Relaxed crystal structures

Nb3TeI4Br3 (P3m1), relaxed in r2SCAN+rVV10:
{"group": "P3m1", "cell": {"a": 7.52, "c": 6.783}, "sites": [["Nb", "3d", 0.1315, 0.8685, 0], ["Te", "1a", 0, 0, 0.3085], ["I", "1b", "1/3", "2/3", 0.7724], ["I", "3d", 0.5019, 0.4981, 0.229], ["Br", "3d", 0.8354, 0.1646, 0.7552]]}

Ru3Nb3Te8 (R3), relaxed in r2SCAN+rVV10:
{"group": "R3", "cell": {"a": 10.232, "c": 12.012}, "sites": [["Nb", "9b", 0.16, 0.1507, 0.104], ["Ru", "9b", 0.84, 0.8527, 0.9096], ["Te", "9b", 0.0332, 0.3368, 0.0889], ["Te", "9b", 0.9711, 0.6808, 0.9173], ["Te", "3a", 0, 0, 0.2957], ["Te", "3a", 0, 0, 0.7356]]}

Nb2Fe2SnTe (I-42d), relaxed in r2SCAN+rVV10:
{"group": "I-42d", "cell": {"a": 5.911, "c": 11.827}, "sites": [["Sn", "4a", 0, 0, 0], ["Te", "4b", 0, 0, 0.5], ["Nb", "8c", 0, 0, 0.2475], ["Fe", "8d", 0.2629, 0.25, 0.125]]}

Au3NbTe4 (P-3m1), relaxed in r2SCAN+rVV10:
{"group": "P-3m1", "cell": {"a": 3.801, "c": 16.177}, "sites": [["Nb", "1a", 0, 0, 0], ["Te", "2d", "1/3", "2/3", 0.1095], ["Te", "2d", "1/3", "2/3", 0.6972], ["Au", "2d", "1/3", "2/3", 0.4026], ["Au", "1b", 0, 0, 0.5]]}

Au3NbTe4 (P-42m), relaxed in r2SCAN+rVV10:
{"group": "P-42m", "cell": {"a": 6.06, "c": 6.082}, "sites": [["Nb", "1a", 0, 0, 0], ["Au", "2e", 0.5, 0, 0], ["Au", "1d", 0.5, 0.5, 0], ["Te", "4n", 0.2354, 0.2354, 0.2904]]}
